Relaxed structures from a DFT study of a single Ru adatom at an A step (with a square microfacet), with Zn in every third site of its edge, of Ru(0001)

They can include metastable forms and reference structures, such as a clean host or a free molecule. Learned potentials proposed many of the starting structures, and made any amorphous part.

A clean slab (Ru107Zn, net moment 0.4 μB), relaxed in r2SCAN+rVV10 with the first 54 atoms held:
108
Lattice="8.0898 0 0 0 19.1606 0 0 0 24.5" pbc="T T F"
Ru 0 9.274 2
Ru 2.697 9.274 2
Ru 5.393 9.274 2
Ru 1.348 0.453 2.173
Ru 4.045 0.453 2.173
Ru 6.742 0.453 2.173
Ru 1.348 11.552 2.518
Ru 4.045 11.552 2.518
Ru 6.742 11.552 2.518
Ru 0 2.73 2.691
Ru 2.697 2.73 2.691
Ru 5.393 2.73 2.691
Ru 0 13.829 3.037
Ru 2.697 13.829 3.037
Ru 5.393 13.829 3.037
Ru 1.348 5.007 3.21
Ru 4.045 5.007 3.21
Ru 6.742 5.007 3.21
Ru 1.348 16.106 3.555
Ru 4.045 16.106 3.555
Ru 6.742 16.106 3.555
Ru 0 7.284 3.728
Ru 2.697 7.284 3.728
Ru 5.393 7.284 3.728
Ru 0 18.383 4.073
Ru 2.697 18.383 4.073
Ru 5.393 18.383 4.073
Ru 1.348 9.561 4.246
Ru 4.045 9.561 4.246
Ru 6.742 9.561 4.246
Ru 1.348 1.499 4.592
Ru 4.045 1.499 4.592
Ru 6.742 1.499 4.592
Ru 0 11.838 4.765
Ru 2.697 11.838 4.765
Ru 5.393 11.838 4.765
Ru 0 3.776 5.11
Ru 2.697 3.776 5.11
Ru 5.393 3.776 5.11
Ru 1.348 14.116 5.283
Ru 4.045 14.116 5.283
Ru 6.742 14.116 5.283
Ru 1.348 6.053 5.629
Ru 4.045 6.053 5.629
Ru 6.742 6.053 5.629
Ru 0 16.393 5.801
Ru 2.697 16.393 5.801
Ru 5.393 16.393 5.801
Ru 0 8.33 6.147
Ru 2.697 8.33 6.147
Ru 5.393 8.33 6.147
Ru 1.348 18.67 6.32
Ru 4.045 18.67 6.32
Ru 6.742 18.67 6.32
Ru 1.348 10.618 6.661
Ru 4.045 10.617 6.661
Ru 6.742 10.618 6.662
Ru 5.395 1.806 6.835
Ru 8.088 1.806 6.834
Ru 2.696 1.801 6.856
Ru 0.001 12.897 7.181
Ru 2.696 12.895 7.18
Ru 5.393 12.896 7.181
Ru 1.344 4.071 7.357
Ru 4.05 4.07 7.357
Ru 6.742 4.062 7.356
Ru 1.348 15.168 7.709
Ru 4.045 15.169 7.709
Ru 6.741 15.173 7.713
Ru 0.003 6.344 7.88
Ru 2.696 6.341 7.883
Ru 5.391 6.344 7.881
Ru 0.002 17.436 8.202
Ru 2.697 17.444 8.204
Ru 5.392 17.436 8.202
Ru 1.348 8.614 8.388
Ru 4.045 8.614 8.388
Ru 6.742 8.614 8.388
Ru 1.36 0.574 8.712
Ru 4.033 0.574 8.712
Ru 6.742 0.559 8.712
Ru 0.002 10.937 8.942
Ru 2.697 10.929 8.935
Ru 5.391 10.936 8.94
Ru 2.696 2.875 9.24
Ru 0.001 2.878 9.256
Ru 5.393 2.879 9.258
Ru 1.348 13.188 9.364
Ru 4.045 13.188 9.364
Ru 6.742 13.167 9.361
Ru 1.342 5.116 9.708
Ru 4.051 5.116 9.707
Ru 6.741 5.11 9.703
Ru 0.013 15.479 9.872
Ru 2.696 15.451 9.879
Ru 5.38 15.479 9.872
Ru 0.002 7.431 10.21
Ru 2.697 7.431 10.214
Ru 5.391 7.431 10.21
Ru 1.316 17.708 10.374
Ru 4.077 17.707 10.374
Ru 6.742 17.776 10.374
Ru 1.349 9.587 10.686
Ru 4.044 9.588 10.686
Ru 6.742 9.589 10.687
Ru 5.417 0.771 10.844
Ru 8.066 0.769 10.845
Zn 2.697 0.756 10.984

A clean slab (Ru107Zn), relaxed in PBEsol with the first 54 atoms held:
108
Lattice="8.0733 0 0 0 19.1215 0 0 0 24.45" pbc="T T F"
Ru 0 9.256 1.996
Ru 2.691 9.256 1.996
Ru 5.382 9.256 1.996
Ru 1.346 0.452 2.168
Ru 4.037 0.452 2.168
Ru 6.728 0.452 2.168
Ru 1.346 11.528 2.513
Ru 4.037 11.528 2.513
Ru 6.728 11.528 2.513
Ru 0 2.725 2.686
Ru 2.691 2.725 2.686
Ru 5.382 2.725 2.686
Ru 0 13.8 3.03
Ru 2.691 13.8 3.03
Ru 5.382 13.8 3.03
Ru 1.346 4.997 3.203
Ru 4.037 4.997 3.203
Ru 6.728 4.997 3.203
Ru 1.346 16.073 3.548
Ru 4.037 16.073 3.548
Ru 6.728 16.073 3.548
Ru 0 7.269 3.72
Ru 2.691 7.269 3.72
Ru 5.382 7.269 3.72
Ru 0 18.345 4.065
Ru 2.691 18.345 4.065
Ru 5.382 18.345 4.065
Ru 1.346 9.542 4.238
Ru 4.037 9.542 4.238
Ru 6.728 9.542 4.238
Ru 1.346 1.496 4.582
Ru 4.037 1.496 4.582
Ru 6.728 1.496 4.582
Ru 0 11.814 4.755
Ru 2.691 11.814 4.755
Ru 5.382 11.814 4.755
Ru 0 3.769 5.1
Ru 2.691 3.769 5.1
Ru 5.382 3.769 5.1
Ru 1.346 14.087 5.272
Ru 4.037 14.087 5.272
Ru 6.728 14.087 5.272
Ru 1.346 6.041 5.617
Ru 4.037 6.041 5.617
Ru 6.728 6.041 5.617
Ru 0 16.359 5.79
Ru 2.691 16.359 5.79
Ru 5.382 16.359 5.79
Ru 0 8.313 6.135
Ru 2.691 8.313 6.135
Ru 5.382 8.313 6.135
Ru 1.346 18.632 6.307
Ru 4.037 18.632 6.307
Ru 6.728 18.632 6.307
Ru 1.346 10.595 6.648
Ru 4.037 10.595 6.648
Ru 6.728 10.596 6.648
Ru 2.691 1.796 6.843
Ru 5.383 1.802 6.821
Ru 8.072 1.802 6.821
Ru 0.001 12.869 7.169
Ru 2.691 12.867 7.167
Ru 5.382 12.869 7.169
Ru 1.341 4.061 7.344
Ru 4.041 4.061 7.344
Ru 6.728 4.053 7.344
Ru 1.346 15.135 7.694
Ru 4.037 15.135 7.694
Ru 6.728 15.14 7.697
Ru 0.002 6.328 7.866
Ru 2.691 6.326 7.869
Ru 5.38 6.328 7.866
Ru 0.002 17.399 8.185
Ru 2.691 17.408 8.189
Ru 5.38 17.399 8.185
Ru 1.345 8.595 8.372
Ru 4.037 8.595 8.372
Ru 6.728 8.597 8.372
Ru 1.356 0.571 8.697
Ru 4.026 0.571 8.697
Ru 6.728 0.557 8.691
Ru 0.002 10.912 8.924
Ru 2.691 10.905 8.918
Ru 5.38 10.912 8.924
Ru 0.001 2.866 9.243
Ru 2.691 2.867 9.224
Ru 5.382 2.866 9.243
Ru 6.728 13.143 9.348
Ru 1.346 13.163 9.35
Ru 4.036 13.163 9.35
Ru 1.34 5.106 9.691
Ru 4.042 5.106 9.691
Ru 6.728 5.101 9.687
Ru 0.012 15.444 9.854
Ru 2.691 15.419 9.861
Ru 5.37 15.444 9.854
Ru 0.002 7.409 10.191
Ru 2.691 7.41 10.195
Ru 5.381 7.409 10.191
Ru 1.312 17.67 10.355
Ru 4.071 17.67 10.355
Ru 6.728 17.734 10.352
Ru 1.346 9.564 10.665
Ru 4.036 9.564 10.665
Ru 6.728 9.564 10.665
Ru 5.416 0.761 10.82
Ru 8.04 0.761 10.82
Zn 2.691 0.753 10.965

A clean slab (Ru107Zn), relaxed in RPBE with the first 54 atoms held:
108
Lattice="8.2032 0 0 0 19.4292 0 0 0 24.8435" pbc="T T F"
Ru 0 9.405 2.028
Ru 2.734 9.405 2.028
Ru 5.469 9.405 2.028
Ru 1.367 0.46 2.203
Ru 4.102 0.46 2.203
Ru 6.836 0.46 2.203
Ru 1.367 11.714 2.554
Ru 4.102 11.714 2.554
Ru 6.836 11.714 2.554
Ru 0 2.769 2.729
Ru 2.734 2.769 2.729
Ru 5.469 2.769 2.729
Ru 0 14.023 3.079
Ru 2.734 14.023 3.079
Ru 5.469 14.023 3.079
Ru 1.367 5.077 3.255
Ru 4.102 5.077 3.255
Ru 6.836 5.077 3.255
Ru 1.367 16.331 3.605
Ru 4.102 16.331 3.605
Ru 6.836 16.331 3.605
Ru 0 7.386 3.78
Ru 2.734 7.386 3.78
Ru 5.469 7.386 3.78
Ru 0 18.64 4.131
Ru 2.734 18.64 4.131
Ru 5.469 18.64 4.131
Ru 1.367 9.695 4.306
Ru 4.102 9.695 4.306
Ru 6.836 9.695 4.306
Ru 1.367 1.52 4.656
Ru 4.102 1.52 4.656
Ru 6.836 1.52 4.656
Ru 0 12.005 4.832
Ru 2.734 12.005 4.832
Ru 5.469 12.005 4.832
Ru 0 3.829 5.182
Ru 2.734 3.829 5.182
Ru 5.469 3.829 5.182
Ru 1.367 14.313 5.357
Ru 4.102 14.313 5.357
Ru 6.836 14.313 5.357
Ru 1.367 6.138 5.707
Ru 4.102 6.138 5.707
Ru 6.836 6.138 5.707
Ru 0 16.622 5.883
Ru 2.734 16.622 5.883
Ru 5.469 16.622 5.883
Ru 0 8.447 6.233
Ru 2.734 8.447 6.233
Ru 5.469 8.447 6.233
Ru 1.367 18.931 6.408
Ru 4.102 18.931 6.408
Ru 6.836 18.931 6.408
Ru 1.367 10.766 6.752
Ru 4.102 10.766 6.752
Ru 6.836 10.767 6.752
Ru -0.001 1.831 6.929
Ru 5.469 1.831 6.929
Ru 2.734 1.824 6.952
Ru 0.001 13.076 7.282
Ru 2.734 13.074 7.281
Ru 5.468 13.076 7.282
Ru 1.362 4.128 7.459
Ru 4.107 4.128 7.459
Ru 6.836 4.12 7.46
Ru 1.367 15.381 7.817
Ru 4.101 15.381 7.817
Ru 6.836 15.385 7.819
Ru 0.002 6.431 7.992
Ru 2.734 6.429 7.994
Ru 5.467 6.431 7.992
Ru 0.002 17.679 8.315
Ru 2.734 17.689 8.32
Ru 5.467 17.679 8.315
Ru 1.367 8.734 8.506
Ru 4.102 8.734 8.506
Ru 6.836 8.735 8.505
Ru 1.379 0.583 8.838
Ru 4.09 0.583 8.838
Ru 6.836 0.568 8.832
Ru 0.002 11.089 9.064
Ru 2.734 11.08 9.057
Ru 5.466 11.089 9.064
Ru 0.001 2.915 9.382
Ru 2.734 2.918 9.362
Ru 5.468 2.915 9.382
Ru 1.367 13.374 9.492
Ru 4.101 13.374 9.492
Ru 6.836 13.353 9.488
Ru 1.361 5.189 9.84
Ru 4.108 5.189 9.84
Ru 6.836 5.182 9.836
Ru 0.014 15.695 10.007
Ru 2.734 15.669 10.014
Ru 5.455 15.695 10.007
Ru 0.002 7.533 10.351
Ru 2.734 7.534 10.355
Ru 5.467 7.533 10.351
Ru 1.33 17.954 10.517
Ru 4.138 17.954 10.517
Ru 6.836 18.023 10.512
Ru 1.367 9.719 10.835
Ru 4.102 9.719 10.835
Ru 6.836 9.719 10.835
Ru 5.505 0.771 10.998
Ru 8.167 0.771 10.998
Zn 2.734 0.773 11.178
